Relaxed structures from a DFT study of RuCp2 adsorbed on Si0.5Ge0.5(100)-(2×1), with one Cl on each dimer atom

They can include metastable forms and reference structures, such as a clean host or a free molecule. Learned potentials proposed many of the starting structures, and made any amorphous part.

A slab (C10Cl8Ge28H26RuSi28), relaxed in r2SCAN+rVV10 with the first 32 atoms held:
101
Lattice="11.0667 0 0 0 11.0667 0 0 0 32" pbc="T T F"
H 3.596 0.844 5.008
H 9.13 0.837 5.006
H 4.705 1.918 5.013
H 10.255 1.961 5.027
H 0.814 3.579 5.035
H 6.37 3.603 5.013
H 1.926 4.693 5.019
H 7.489 4.716 5.039
H 9.122 6.337 5.039
H 3.593 6.367 5
H 4.722 7.495 5.027
H 10.248 7.492 5.04
H 0.82 9.111 5.042
H 6.348 9.117 5.04
H 1.931 10.231 5.012
H 7.464 10.232 5.009
Ge 2.767 0 5.954
Ge 8.3 0 5.954
Si 0 2.767 5.954
Ge 5.533 2.767 5.954
Ge 2.767 5.533 5.954
Si 8.3 5.533 5.954
Si 0 8.3 5.954
Si 5.533 8.3 5.954
Si 1.383 1.383 7.337
Ge 6.917 1.383 7.337
Si 4.15 4.15 7.337
Ge 9.683 4.15 7.337
Si 1.383 6.917 7.337
Si 6.917 6.917 7.337
Ge 4.15 9.683 7.337
Ge 9.683 9.683 7.337
Si 2.725 2.805 8.668
Si 0.046 5.514 8.697
Ge 5.537 5.533 8.716
Ge 2.753 8.28 8.735
Si 8.258 8.301 8.682
Si 5.546 11.048 8.709
Ge 0.002 0.044 8.756
Ge 8.332 2.743 8.779
Ge 4.114 1.382 9.986
Ge 9.66 6.898 9.988
Si 1.365 4.126 10.12
Si 6.938 4.164 10.06
Si 1.4 9.701 10.059
Si 9.715 1.401 10.215
Ge 4.162 6.922 10.207
Ge 6.904 9.665 10.156
Ge 5.539 2.774 11.365
Si 8.279 5.541 11.376
Ge 11.053 8.322 11.366
Si 2.768 11.055 11.375
Si 0.034 2.766 11.566
Ge 2.728 5.492 11.589
Si 5.536 8.306 11.627
Ge 8.338 11.061 11.611
Si 1.435 1.296 12.823
Si 6.966 6.848 12.847
Si 4.104 9.766 12.845
Ge 6.834 1.415 12.923
Ge 4.218 4.097 12.928
Ge 9.653 4.229 12.863
Ge 1.293 6.963 12.918
Si 9.771 9.63 12.895
Si 5.016 0.445 14.122
Ge 3.273 2.179 14.107
Ge 7.757 3.327 14.128
Si 6.035 5.094 14.119
Si 10.544 6.04 14.148
Ge 8.81 7.782 14.086
Ge 2.246 8.88 14.091
Si 0.481 10.609 14.077
Cl 11.06 0.07 15.998
Cl 5.55 5.617 16.04
Cl 5.494 11.003 16.046
Cl 2.729 2.695 16.139
Cl 11.001 5.548 16.082
Cl 8.263 8.312 16.113
Cl 2.743 8.394 16.142
Cl 8.26 2.855 16.18
H 2.676 5.48 17.133
H 0.01 2.838 17.222
C 2.692 5.45 18.21
C 0.076 2.855 18.297
H 4.243 3.895 18.647
H 1.635 1.308 18.73
H 1.169 6.99 18.777
H 9.634 4.408 18.868
C 3.524 4.612 19.013
C 0.937 2.043 19.098
C 1.894 6.251 19.082
C 10.378 3.688 19.171
Ru 1.432 4.145 19.431
C 3.24 4.895 20.384
C 2.232 5.907 20.427
C 0.704 2.374 20.467
C 10.767 3.39 20.512
H 3.706 4.427 21.237
H 1.198 1.932 21.319
H 1.804 6.337 21.318
H 10.371 3.85 21.404

A slab (C10Cl8Ge28H26RuSi28), relaxed in r2SCAN+rVV10 with the first 32 atoms held:
101
Lattice="11.0667 0 0 0 11.0667 0 0 0 32" pbc="T T F"
H 3.596 0.844 5.008
H 9.13 0.837 5.006
H 4.705 1.918 5.013
H 10.255 1.961 5.027
H 0.814 3.579 5.035
H 6.37 3.603 5.013
H 1.926 4.693 5.019
H 7.489 4.716 5.039
H 9.122 6.337 5.039
H 3.593 6.367 5
H 4.722 7.495 5.027
H 10.248 7.492 5.04
H 0.82 9.111 5.042
H 6.348 9.117 5.04
H 1.931 10.231 5.012
H 7.464 10.232 5.009
Ge 2.767 0 5.954
Ge 8.3 0 5.954
Si 0 2.767 5.954
Ge 5.533 2.767 5.954
Ge 2.767 5.533 5.954
Si 8.3 5.533 5.954
Si 0 8.3 5.954
Si 5.533 8.3 5.954
Si 1.383 1.383 7.337
Ge 6.917 1.383 7.337
Si 4.15 4.15 7.337
Ge 9.683 4.15 7.337
Si 1.383 6.917 7.337
Si 6.917 6.917 7.337
Ge 4.15 9.683 7.337
Ge 9.683 9.683 7.337
Si 2.725 2.805 8.667
Si 0.047 5.514 8.697
Ge 5.537 5.533 8.717
Ge 2.753 8.281 8.736
Si 8.258 8.301 8.681
Si 5.546 11.047 8.709
Ge 0.002 0.043 8.757
Ge 8.331 2.743 8.78
Ge 4.113 1.382 9.986
Ge 9.659 6.897 9.987
Si 1.366 4.126 10.119
Si 6.937 4.164 10.061
Si 1.4 9.701 10.06
Si 9.715 1.4 10.215
Ge 4.164 6.922 10.208
Ge 6.904 9.663 10.156
Ge 5.537 2.773 11.366
Si 8.28 5.54 11.376
Ge 11.053 8.321 11.365
Si 2.769 11.057 11.376
Si 0.035 2.766 11.563
Ge 2.729 5.492 11.589
Si 5.537 8.306 11.63
Ge 8.337 11.059 11.611
Si 1.433 1.297 12.823
Si 6.969 6.845 12.849
Si 4.102 9.767 12.846
Ge 6.834 1.413 12.924
Ge 4.22 4.098 12.931
Ge 9.656 4.227 12.86
Ge 1.296 6.965 12.916
Si 9.771 9.629 12.895
Si 5.014 0.446 14.124
Ge 3.27 2.182 14.108
Ge 7.764 3.321 14.127
Si 6.042 5.088 14.123
Si 10.551 6.035 14.144
Ge 8.816 7.777 14.087
Ge 2.245 8.882 14.092
Si 0.48 10.609 14.076
Cl 11.054 0.067 15.995
Cl 5.561 5.601 16.049
Cl 2.732 2.688 16.143
Cl 11.011 5.541 16.076
Cl 8.265 8.3 16.116
Cl 2.754 8.39 16.14
Cl 5.493 11.009 16.051
Cl 8.269 2.846 16.177
H 2.827 5.616 17.123
H 5.478 8.267 17.225
C 2.822 5.628 18.201
C 5.427 8.23 18.301
H 4.354 4.082 18.726
H 1.273 7.173 18.679
H 6.95 6.673 18.822
H 3.869 9.764 18.782
C 1.997 6.451 19.026
C 3.631 4.815 19.051
C 6.207 7.385 19.148
C 4.575 9.024 19.127
Ru 4.092 6.916 19.43
C 3.306 5.136 20.404
C 2.296 6.146 20.389
C 5.836 7.657 20.5
C 4.829 8.671 20.487
H 3.744 4.691 21.285
H 1.838 6.599 21.255
H 6.247 7.183 21.378
H 4.345 9.095 21.353

A slab (C10Cl8Ge28H26RuSi28), relaxed in r2SCAN+rVV10 with the first 32 atoms held:
101
Lattice="11.0667 0 0 0 11.0667 0 0 0 32" pbc="T T F"
H 3.596 0.844 5.008
H 9.13 0.837 5.006
H 4.705 1.918 5.013
H 10.255 1.961 5.027
H 0.814 3.579 5.035
H 6.37 3.603 5.013
H 1.926 4.693 5.019
H 7.489 4.716 5.039
H 9.122 6.337 5.039
H 3.593 6.367 5
H 4.722 7.495 5.027
H 10.248 7.492 5.04
H 0.82 9.111 5.042
H 6.348 9.117 5.04
H 1.931 10.231 5.012
H 7.464 10.232 5.009
Ge 2.767 0 5.954
Ge 8.3 0 5.954
Si 0 2.767 5.954
Ge 5.533 2.767 5.954
Ge 2.767 5.533 5.954
Si 8.3 5.533 5.954
Si 0 8.3 5.954
Si 5.533 8.3 5.954
Si 1.383 1.383 7.337
Ge 6.917 1.383 7.337
Si 4.15 4.15 7.337
Ge 9.683 4.15 7.337
Si 1.383 6.917 7.337
Si 6.917 6.917 7.337
Ge 4.15 9.683 7.337
Ge 9.683 9.683 7.337
Si 2.725 2.805 8.668
Si 0.046 5.514 8.697
Ge 5.537 5.533 8.717
Ge 2.753 8.281 8.736
Si 8.258 8.301 8.682
Si 5.546 11.048 8.71
Ge 0.001 0.043 8.757
Ge 8.331 2.743 8.78
Ge 4.113 1.383 9.987
Ge 9.659 6.898 9.988
Si 1.365 4.126 10.12
Si 6.937 4.164 10.061
Si 1.4 9.702 10.06
Si 9.714 1.399 10.215
Ge 4.164 6.924 10.208
Ge 6.904 9.665 10.156
Ge 5.536 2.775 11.366
Si 8.28 5.541 11.375
Ge 11.054 8.322 11.366
Si 2.768 11.057 11.377
Si 0.033 2.765 11.563
Ge 2.729 5.493 11.587
Si 5.537 8.307 11.631
Ge 8.337 11.06 11.613
Si 1.431 1.297 12.825
Si 6.97 6.847 12.849
Si 4.103 9.77 12.848
Ge 6.831 1.415 12.924
Ge 4.217 4.1 12.931
Ge 9.655 4.228 12.86
Ge 1.296 6.963 12.917
Si 9.771 9.626 12.896
Si 5.011 0.451 14.127
Ge 3.267 2.185 14.109
Ge 7.76 3.326 14.127
Si 6.038 5.093 14.12
Si 10.551 6.033 14.144
Ge 8.816 7.775 14.091
Ge 2.246 8.881 14.091
Si 0.478 10.607 14.079
Cl 11.049 0.06 16
Cl 5.559 5.613 16.044
Cl 2.721 2.682 16.143
Cl 11.013 5.537 16.075
Cl 8.266 8.306 16.119
Cl 2.755 8.406 16.143
Cl 5.496 11.018 16.054
Cl 8.263 2.848 16.176
H 5.569 8.357 17.228
H 8.216 11.028 17.161
C 8.198 11.021 18.239
C 5.601 8.402 18.304
H 6.646 1.494 18.725
H 7.162 6.882 18.822
H 9.744 9.486 18.755
H 4.061 9.953 18.788
C 7.366 0.767 19.068
C 6.444 7.619 19.15
C 4.802 9.248 19.132
C 9.009 10.205 19.085
Ru 6.909 9.732 19.449
C 7.665 0.454 20.43
C 8.681 10.515 20.44
C 6.165 7.979 20.503
C 5.15 8.986 20.492
H 7.207 0.9 21.298
H 9.123 10.069 21.317
H 6.635 7.564 21.381
H 4.721 9.463 21.359

A slab (C10Cl8Ge28H26RuSi28), relaxed in r2SCAN+rVV10 with the first 32 atoms held:
101
Lattice="11.0667 0 0 0 11.0667 0 0 0 32" pbc="T T F"
H 3.596 0.844 5.008
H 9.13 0.837 5.006
H 4.705 1.918 5.013
H 10.255 1.961 5.027
H 0.814 3.579 5.035
H 6.37 3.603 5.013
H 1.926 4.693 5.019
H 7.489 4.716 5.039
H 9.122 6.337 5.039
H 3.593 6.367 5
H 4.722 7.495 5.027
H 10.248 7.492 5.04
H 0.82 9.111 5.042
H 6.348 9.117 5.04
H 1.931 10.231 5.012
H 7.464 10.232 5.009
Ge 2.767 0 5.954
Ge 8.3 0 5.954
Si 0 2.767 5.954
Ge 5.533 2.767 5.954
Ge 2.767 5.533 5.954
Si 8.3 5.533 5.954
Si 0 8.3 5.954
Si 5.533 8.3 5.954
Si 1.383 1.383 7.337
Ge 6.917 1.383 7.337
Si 4.15 4.15 7.337
Ge 9.683 4.15 7.337
Si 1.383 6.917 7.337
Si 6.917 6.917 7.337
Ge 4.15 9.683 7.337
Ge 9.683 9.683 7.337
Si 2.725 2.804 8.668
Si 0.047 5.514 8.697
Ge 5.537 5.533 8.717
Ge 2.753 8.28 8.734
Si 8.259 8.301 8.682
Si 5.546 11.048 8.71
Ge 0.002 0.043 8.757
Ge 8.33 2.744 8.779
Ge 4.114 1.383 9.988
Ge 9.66 6.897 9.987
Si 1.367 4.127 10.12
Si 6.937 4.163 10.062
Si 1.4 9.7 10.058
Si 9.713 1.401 10.214
Ge 4.162 6.922 10.208
Ge 6.904 9.664 10.156
Ge 5.537 2.776 11.37
Si 8.28 5.541 11.374
Ge 11.054 8.321 11.366
Si 2.769 11.053 11.373
Si 0.034 2.766 11.561
Ge 2.729 5.491 11.592
Si 5.537 8.305 11.628
Ge 8.337 11.06 11.611
Si 1.43 1.293 12.816
Si 6.968 6.846 12.846
Si 4.104 9.766 12.846
Ge 6.834 1.413 12.926
Ge 4.218 4.099 12.938
Ge 9.657 4.23 12.859
Ge 1.294 6.964 12.92
Si 9.772 9.629 12.894
Si 5.011 0.447 14.124
Ge 3.262 2.177 14.104
Ge 7.766 3.324 14.126
Si 6.044 5.093 14.125
Si 10.545 6.038 14.148
Ge 8.81 7.781 14.086
Ge 2.247 8.881 14.093
Si 0.479 10.608 14.077
Cl 11.049 0.07 15.993
Cl 2.719 2.662 16.14
Cl 5.585 5.6 16.056
Cl 11.003 5.553 16.082
Cl 8.25 8.32 16.106
Cl 2.75 8.394 16.141
Cl 5.486 11.017 16.053
Cl 8.285 2.852 16.173
H 2.835 5.468 17.13
H 5.447 2.876 17.396
C 2.765 5.479 18.206
C 5.356 2.921 18.469
H 1.203 3.928 18.626
H 4.247 7.053 18.792
H 3.794 1.378 18.905
H 6.844 4.496 19.031
C 1.899 4.664 18.998
C 3.513 6.318 19.087
C 4.481 2.127 19.27
C 6.096 3.78 19.337
Ru 3.97 4.232 19.53
C 2.113 4.999 20.37
C 3.11 6.021 20.425
C 4.68 2.495 20.636
C 5.677 3.518 20.677
H 1.608 4.561 21.217
H 3.49 6.489 21.32
H 4.168 2.074 21.488
H 6.051 4.003 21.566

A slab (C10Cl8Ge28H26RuSi28), relaxed in r2SCAN+rVV10 with the first 32 atoms held:
101
Lattice="11.0667 0 0 0 11.0667 0 0 0 32" pbc="T T F"
H 3.596 0.844 5.008
H 9.13 0.837 5.006
H 4.705 1.918 5.013
H 10.255 1.961 5.027
H 0.814 3.579 5.035
H 6.37 3.603 5.013
H 1.926 4.693 5.019
H 7.489 4.716 5.039
H 9.122 6.337 5.039
H 3.593 6.367 5
H 4.722 7.495 5.027
H 10.248 7.492 5.04
H 0.82 9.111 5.042
H 6.348 9.117 5.04
H 1.931 10.231 5.012
H 7.464 10.232 5.009
Ge 2.767 0 5.954
Ge 8.3 0 5.954
Si 0 2.767 5.954
Ge 5.533 2.767 5.954
Ge 2.767 5.533 5.954
Si 8.3 5.533 5.954
Si 0 8.3 5.954
Si 5.533 8.3 5.954
Si 1.383 1.383 7.337
Ge 6.917 1.383 7.337
Si 4.15 4.15 7.337
Ge 9.683 4.15 7.337
Si 1.383 6.917 7.337
Si 6.917 6.917 7.337
Ge 4.15 9.683 7.337
Ge 9.683 9.683 7.337
Si 2.728 2.802 8.671
Si 0.053 5.508 8.691
Ge 5.537 5.535 8.719
Ge 2.754 8.276 8.736
Si 8.256 8.304 8.681
Si 5.542 11.053 8.707
Ge 0 0.043 8.758
Ge 8.334 2.742 8.781
Ge 4.12 1.385 9.997
Ge 9.666 6.894 9.971
Si 1.368 4.127 10.122
Si 6.934 4.159 10.061
Si 1.412 9.709 10.056
Ge 6.897 9.671 10.149
Si 9.718 1.404 10.223
Ge 4.162 6.92 10.216
Ge 11.055 8.322 11.345
Si 2.763 0 11.385
Ge 5.53 2.788 11.383
Si 8.287 5.542 11.357
Ge 8.315 0.007 11.61
Si 0.066 2.742 11.572
Ge 2.759 5.458 11.6
Si 5.526 8.328 11.627
Ge 9.658 4.21 12.84
Si 6.962 6.851 12.814
Si 1.532 1.359 12.861
Ge 6.787 1.397 12.947
Ge 1.311 6.958 12.889
Si 9.764 9.635 12.863
Si 4.114 9.807 12.864
Ge 4.142 3.984 12.987
Si 6.001 5.087 14.04
Si 0.485 10.638 13.993
Si 4.884 0.564 14.148
Ge 7.74 3.332 14.092
Si 10.538 6.05 14.082
Ge 8.805 7.787 14.06
Ge 2.235 8.895 14.051
Ge 3.118 2.276 14.496
Cl 10.988 0.017 15.95
Cl 5.644 5.731 15.989
Cl 11.005 5.569 16.062
Cl 8.312 8.3 16.121
Cl 5.494 11.012 16.056
Cl 8.245 2.924 16.2
Cl 2.684 8.432 16.159
H 2.677 4.438 16.382
H 1.038 2.847 16.492
C 3.053 4.545 17.388
C 0.995 2.54 17.525
H 4.583 2.91 17.474
H 2.6 0.982 17.596
C 4.084 3.733 17.966
C 1.825 1.529 18.113
H 1.907 6.295 18.179
C 2.655 5.536 18.338
H 10.396 3.779 18.359
C 0.082 3.023 18.514
Ru 2.221 3.455 19.11
C 4.285 4.179 19.287
C 1.47 1.425 19.473
C 3.4 5.309 19.505
C 0.377 2.35 19.71
H 4.966 3.764 20.011
H 1.923 0.784 20.211
H 3.3 5.847 20.433
H 10.976 2.525 20.664
Cl 2.289 3.553 21.53
